Relaxed point defects in PaPd6Na (P4/mmm)

Each is one defect in a periodic cell, named by the atoms that it adds and removes. Nearby atoms may have rearranged, and its site needn't be the most stable one. Unless it was free, the lattice is the bulk crystal's, which may come from another functional.

One interstitial He atom (HeNa8Pa8Pd48), relaxed in r2SCAN with the lattice free:
65
Lattice="5.7585 5.7585 8.059 5.7585 -5.7585 8.059 23.034 0 16.118" pbc="T T T"
Pd 4.335 1.41 6.026
Pd 4.329 -1.424 6.053
Pd 7.162 -1.417 6.081
Pd 7.168 1.416 6.053
Pd 8.628 0.017 8.089
Na 8.628 2.875 8.063
He 8.628 -2.883 10.083
Pd 12.961 -1.415 10.083
Pd 10.203 -1.307 10.083
Pd 10.096 1.45 10.083
Pd 12.938 1.427 10.083
Pd 10.096 4.301 10.083
Pd 11.528 -2.883 12.077
Na 14.386 -2.883 12.103
Pa 11.537 0.027 12.11
Pd 14.386 0.008 12.115
Pa 17.235 0.027 12.11
Pd 11.519 2.875 12.115
Na 14.386 2.875 12.121
Pa 11.537 5.724 12.11
Pd 10.093 -1.417 14.085
Pd 12.927 -1.424 14.112
Pd 15.846 -1.424 14.112
Pd 18.679 -1.417 14.085
Pd 10.087 1.416 14.112
Pd 12.92 1.41 14.14
Pd 15.852 1.41 14.14
Pd 18.685 1.416 14.112
Pd 15.852 4.341 14.14
Pa 17.296 -5.732 16.115
Pd 17.278 -2.883 16.11
Pd 14.386 -0.025 16.148
Pa 17.296 -0.034 16.115
Pd 20.145 -0.016 16.11
Pa 22.993 -0.034 16.115
Na 14.386 2.875 16.082
Pd 17.287 2.875 16.148
Na 20.145 2.875 16.122
Pd 21.593 -4.331 18.142
Pd 24.435 -1.458 18.142
Pd 18.697 -1.435 18.142
Pd 21.593 -1.435 18.142
Pd 15.962 1.3 18.142
Pd 24.327 1.3 18.142
Pd 18.719 1.407 18.142
Pd 21.57 1.407 18.142
Pd 21.57 4.344 18.142
Pd 25.903 -0.025 20.136
Pd 23.003 2.875 20.136
Pd 23.012 -2.883 20.174
Na 25.903 -2.883 20.162
Pd 20.145 -0.016 20.174
Pa 22.993 -0.034 20.169
Na 25.903 2.875 20.202
Pd 24.437 1.41 22.144
Pd 24.444 -1.424 22.171
Pd 21.604 1.416 22.171
Pd 28.761 -2.883 24.207
Pd 25.903 0.008 24.169
Pa 28.752 0.027 24.174
Na 25.903 2.875 24.163
Pd 28.77 2.875 24.169
Pd 30.086 -1.307 26.201
Pd 30.193 1.45 26.201
Pd 31.662 0.017 28.195
